Relaxed structures: I-42m Zr3GeO8(001) on Fm-3m ScN(100)

2 cells of Zr3GeO8(001) on 5 of ScN(100), with [110] along [01-3]; the film is strained by +0.5% and +0.5% in the plane and −0.2% along its normal. The learned potential PET-MAD placed the film on the substrate, for up to three pairs of terminations. DFT then relaxed up to 6 Å on each side of the interface, with the rest of the substrate held and the rest of the film rigid, and the same atoms of each slab alone.

The strained slab of I-42m Zr3GeO8(001) alone (8 Ge, 64 O and 24 Zr atoms), relaxed in r2SCAN+rVV10:
96
Lattice="3.1844 6.3688 0 -6.3688 3.1844 0 0 0 33.6" pbc="T T F"
O -0.375 3.753 6.758
O -3.712 5.042 6.76
O 0.529 6.903 6.758
O -2.503 8.798 6.759
Zr 1.12 2.738 7.689
Zr -2.001 4.454 7.688
Zr 2.155 6.201 7.688
Zr -0.967 7.918 7.688
O -0.266 1.491 8.559
O -2.764 2.794 8.56
O 1.992 4.345 8.559
O -1.837 6.311 8.559
O -0.654 3.993 9.445
O -4.073 5.122 9.446
O 0.81 6.661 9.445
O -2.14 8.716 9.446
Zr -1.514 2.142 10.291
Zr -3.106 6.919 10.291
Ge -4.698 3.735 10.353
Ge 0.078 5.327 10.352
O 0.288 1.218 11.24
O -3.316 3.067 11.24
O 1.444 4.626 11.239
O -1.288 6.028 11.239
O -0.885 3.388 11.983
O -3.728 5.669 11.984
O 1.042 7.265 11.983
O -2.484 8.167 11.984
Zr 0.874 2.936 12.924
Zr -2.311 4.528 12.924
Zr 2.466 6.12 12.924
Zr -0.718 7.713 12.924
O 0.422 1.175 13.873
O -3.454 3.107 13.872
O 1.323 4.699 13.872
O -1.17 5.951 13.873
O -0.852 3.502 14.598
O -3.773 5.555 14.597
O 1.004 7.148 14.597
O -2.444 8.278 14.598
Ge -1.515 2.139 15.533
Zr -4.699 3.73 15.533
Zr 0.078 5.322 15.533
Ge -3.107 6.915 15.533
O -0.155 1.472 16.47
O -2.878 2.799 16.471
O 1.899 4.391 16.471
O -1.747 6.249 16.47
O -0.55 4.074 17.194
O -4.075 4.973 17.195
O 0.702 6.565 17.195
O -2.142 8.85 17.194
Zr 0.874 2.936 18.143
Zr -2.31 4.528 18.142
Zr 2.466 6.12 18.142
Zr -0.719 7.712 18.143
O -0.27 1.514 19.091
O -2.762 2.767 19.091
O 2.014 4.359 19.091
O -1.862 6.291 19.091
O -0.588 3.963 19.815
O -4.036 5.094 19.816
O 0.741 6.686 19.816
O -2.181 8.74 19.815
Zr -1.514 2.138 20.752
Ge -4.699 3.731 20.752
Ge 0.078 5.323 20.752
Zr -3.106 6.915 20.752
O 0.307 1.207 21.689
O -3.339 3.064 21.689
O 1.437 4.656 21.689
O -1.285 5.984 21.689
O -3.728 5.683 22.448
O 1.048 7.275 22.448
O -0.894 3.369 22.451
O -2.486 8.145 22.451
Zr 0.876 2.941 23.379
Zr -2.309 4.53 23.37
Zr 2.467 6.122 23.37
Zr -0.716 7.717 23.379
O 0.437 1.167 24.259
O -3.481 3.128 24.257
O 1.295 4.72 24.257
O -1.155 5.944 24.259
O -0.839 3.523 25.195
O -3.804 5.551 25.194
O 0.973 7.143 25.194
O -2.431 8.3 25.195
Zr -4.706 3.739 25.919
Zr 0.071 5.331 25.919
Ge -1.523 2.147 26.152
Ge -3.115 6.923 26.152
O -3.002 2.888 26.849
O 1.775 4.48 26.849
O -0.046 1.407 26.851
O -1.638 6.183 26.851

The interface (8 Ge, 50 N, 64 O, 50 Sc and 24 Zr atoms), relaxed in r2SCAN+rVV10:
196
Lattice="3.1844 6.3688 0 -6.3688 3.1844 0 0 0 56" pbc="T T F"
Sc -1.592 1.591 6.894
N -3.184 3.183 6.867
N 0 3.183 6.867
Sc -4.777 4.775 6.894
Sc -1.592 4.775 6.894
Sc 1.592 4.775 6.894
N -3.184 6.367 6.867
N 0 6.367 6.867
Sc -1.592 7.959 6.894
N -3.184 9.552 6.867
N -1.594 1.591 9.051
Sc -6.366 3.185 9.067
Sc -3.182 3.185 9.067
Sc 0.003 3.185 9.067
N -4.778 4.775 9.051
N -1.594 4.775 9.051
N 1.591 4.775 9.051
Sc -3.182 6.369 9.067
Sc 0.003 6.369 9.067
N -1.594 7.96 9.051
N 0 0 11.286
Sc -1.592 1.592 11.286
N -3.184 3.184 11.286
N 0 3.184 11.286
Sc -4.777 4.777 11.286
Sc -1.592 4.777 11.286
Sc 1.592 4.777 11.286
N -3.184 6.369 11.286
N 0 6.369 11.286
Sc -1.592 7.961 11.286
Sc 0 0 13.538
N -1.592 1.592 13.538
Sc -3.184 3.184 13.538
Sc 0 3.184 13.538
N -4.777 4.777 13.538
N -1.592 4.777 13.538
N 1.592 4.777 13.538
Sc -3.184 6.369 13.538
Sc 0 6.369 13.538
N -1.592 7.961 13.538
N 0 0 15.79
Sc -1.592 1.592 15.79
N -3.184 3.184 15.79
N 0 3.184 15.79
Sc -4.777 4.777 15.79
Sc -1.592 4.777 15.79
Sc 1.592 4.777 15.79
N -3.184 6.369 15.79
N 0 6.369 15.79
Sc -1.592 7.961 15.79
Sc 0 0 18.041
N -1.592 1.592 18.041
Sc -3.184 3.184 18.041
Sc 0 3.184 18.041
N -4.777 4.777 18.041
N -1.592 4.777 18.041
N 1.592 4.777 18.041
Sc -3.184 6.369 18.041
Sc 0 6.369 18.041
N -1.592 7.961 18.041
N 0 0 20.293
Sc -1.592 1.592 20.293
N -3.184 3.184 20.293
N 0 3.184 20.293
Sc -4.777 4.777 20.293
Sc -1.592 4.777 20.293
Sc 1.592 4.777 20.293
N -3.184 6.369 20.293
N 0 6.369 20.293
Sc -1.592 7.961 20.293
Sc -0.001 0.005 22.541
N -1.592 1.596 22.515
Sc -3.182 3.185 22.541
Sc 0.002 3.175 22.535
N -4.783 4.781 22.531
Sc -3.185 6.368 22.53
Sc -0.001 6.379 22.533
N -1.587 7.956 22.514
N -1.592 4.789 22.555
N 1.592 4.766 22.557
Sc -1.59 1.602 24.783
N -3.154 3.224 24.765
N -0.001 3.219 24.801
Sc -4.761 4.772 24.793
Sc -1.573 4.775 24.764
Sc 1.567 4.775 24.758
N 0.008 6.345 24.795
N 3.154 6.343 24.751
N -3.192 6.358 24.825
Sc -1.598 7.969 24.763
N -1.614 8.017 26.837
N -1.572 1.593 26.897
N -4.797 4.704 26.953
Sc -3.156 6.381 27.015
Sc -3.144 9.531 26.987
Sc -0.027 3.06 27.09
Sc -3.231 3.184 27.073
Sc 0.015 6.528 27.055
N 1.559 4.687 27.265
N -1.539 4.924 27.322
O 0.315 2.994 29.146
O -2.729 3.362 29.093
O 2.873 5.958 29.103
O -0.422 7.007 29.067
Ge 1.717 4.439 29.188
O -3.264 6.376 29.381
Zr -1.554 5.171 29.481
Zr 0.311 1.153 30.106
Ge -3.218 2.006 30.143
O 0.611 5.05 30.521
O -1.573 1.749 30.916
O -4.367 3.203 30.998
O -1.94 4.488 31.556
O -0.722 7.179 31.56
O 1.003 2.326 31.702
O 2.837 6.049 31.729
Zr 0.991 6.394 32.422
Zr -0.6 3.252 32.567
Zr -3.694 4.779 32.593
Zr -2.139 8.162 32.655
O 0.609 4.653 33.437
O -3.263 6.6 33.375
O -1.661 1.785 33.501
O -4.136 3.104 33.614
O -1.964 4.256 34.223
O -0.656 6.967 34.231
O 0.969 2.196 34.271
O 2.846 5.795 34.305
Ge 0.306 0.825 35.173
Zr -2.878 2.416 35.173
Zr 1.899 4.008 35.173
Ge -1.286 5.601 35.173
O -1.057 1.485 36.111
O -4.703 3.342 36.11
O 0.074 4.934 36.11
O -2.649 6.262 36.111
O 1.271 2.76 36.834
O -2.254 3.659 36.836
O 2.522 5.251 36.836
O -0.321 7.536 36.834
Zr -0.489 3.214 37.783
Zr -3.674 4.806 37.783
Zr 1.102 6.398 37.783
Zr -2.082 7.991 37.783
O -0.941 1.452 38.731
O -4.817 3.385 38.731
O -0.041 4.977 38.731
O -2.534 6.229 38.731
O 1.232 2.649 39.456
O -2.215 3.78 39.456
O 2.561 5.372 39.456
O -0.36 7.426 39.456
Zr 0.307 0.824 40.392
Ge -2.878 2.417 40.392
Ge 1.898 4.009 40.392
Zr -1.286 5.601 40.392
O -1.518 1.75 41.329
O -4.241 3.077 41.329
O 0.535 4.67 41.329
O -3.111 6.527 41.329
O 0.93 2.067 42.054
O -1.913 4.352 42.053
O 2.864 5.944 42.053
O -0.662 6.843 42.054
Zr -0.49 3.214 43.002
Zr -3.674 4.806 43.001
Zr 1.103 6.398 43.001
Zr -2.082 7.99 43.002
O -1.633 1.792 43.95
O -3.225 6.569 43.95
O -4.126 3.045 43.95
O 0.651 4.637 43.95
O 0.986 2.197 44.691
O -1.968 4.233 44.69
O 2.809 5.825 44.69
O -0.606 6.974 44.691
Ge 0.305 0.826 45.599
Zr -2.878 2.417 45.625
Zr 1.898 4.01 45.625
Ge -1.287 5.602 45.599
O -1.06 1.504 46.509
O -4.698 3.33 46.506
O 0.079 4.922 46.506
O -2.652 6.281 46.509
O 1.263 2.739 47.335
O -2.239 3.69 47.334
O 2.538 5.282 47.334
O -0.329 7.515 47.335
Zr -0.487 3.219 48.22
Zr -3.671 4.81 48.217
Zr 1.105 6.402 48.217
Zr -2.079 7.995 48.22
O -1.181 1.573 49.17
O -4.577 3.273 49.17
O 0.199 4.865 49.17
O -2.774 6.349 49.17

The strained slab of I-42m Zr3GeO8(001) alone (8 Ge, 64 O and 24 Zr atoms), relaxed in r2SCAN+rVV10:
96
Lattice="3.1844 6.3688 0 -6.3688 3.1844 0 0 0 33.6" pbc="T T F"
O 1.221 2.754 6.766
O -2.072 4.122 6.761
O 2.703 5.714 6.761
O -0.371 7.531 6.767
Ge -2.816 2.64 7.447
Ge 1.961 4.232 7.447
Zr 0.363 1.038 7.689
Zr -1.229 5.814 7.689
O -1.438 1.974 8.409
O -4.175 3.348 8.406
O 0.602 4.941 8.406
O -3.029 6.75 8.409
O 0.961 2.238 9.352
O -1.847 4.576 9.373
O 2.93 6.168 9.373
O -0.631 7.015 9.351
Zr -0.533 3.28 10.241
Zr -3.673 4.854 10.232
Zr 1.104 6.446 10.232
Zr -2.124 8.057 10.241
O -1.663 1.861 11.154
O -4.141 3.108 11.155
O 0.635 4.7 11.155
O -3.255 6.638 11.154
O 0.946 2.249 11.937
O -1.99 4.294 11.937
O 2.787 5.886 11.937
O -0.646 7.026 11.937
Ge 0.276 0.884 12.849
Zr -2.908 2.475 12.849
Zr 1.868 4.067 12.849
Ge -1.316 5.66 12.849
O -1.087 1.544 13.787
O -4.733 3.401 13.786
O 0.044 4.993 13.786
O -2.679 6.321 13.787
O 1.241 2.819 14.51
O -2.285 3.718 14.512
O 2.492 5.31 14.512
O -0.351 7.595 14.51
Zr -0.52 3.273 15.458
Zr -3.705 4.865 15.459
Zr 1.072 6.457 15.459
Zr -2.112 8.05 15.458
O -0.972 1.512 16.407
O -4.848 3.444 16.407
O -0.071 5.036 16.407
O -2.564 6.288 16.407
O 1.202 2.708 17.131
O -2.245 3.839 17.132
O 2.531 5.431 17.132
O -0.39 7.485 17.131
Zr 0.276 0.883 18.068
Ge -2.909 2.476 18.068
Ge 1.868 4.068 18.068
Zr -1.316 5.66 18.068
O -1.549 1.809 19.005
O -4.271 3.136 19.005
O 0.505 4.729 19.005
O -3.141 6.586 19.005
O 0.9 2.126 19.73
O -1.943 4.411 19.729
O 2.833 6.003 19.729
O -0.692 6.902 19.73
Zr -0.52 3.273 20.677
Zr -3.704 4.865 20.677
Zr 1.072 6.457 20.677
Zr -2.112 8.049 20.677
O -1.663 1.851 21.626
O -4.156 3.104 21.626
O 0.62 4.696 21.626
O -3.255 6.628 21.626
O 0.956 2.256 22.367
O -1.998 4.292 22.365
O 2.779 5.884 22.365
O -0.636 7.033 22.367
Ge 0.275 0.885 23.275
Zr -2.909 2.476 23.301
Zr 1.868 4.069 23.301
Ge -1.318 5.661 23.275
O -1.09 1.563 24.185
O -4.728 3.389 24.182
O 0.048 4.981 24.182
O -2.682 6.34 24.185
O 1.232 2.798 25.011
O -2.269 3.749 25.01
O 2.507 5.341 25.01
O -0.36 7.574 25.011
Zr -0.517 3.278 25.896
Zr -3.701 4.869 25.892
Zr 1.075 6.461 25.892
Zr -2.109 8.054 25.896
O -1.212 1.632 26.846
O -4.608 3.332 26.846
O 0.169 4.924 26.846
O -2.804 6.408 26.846
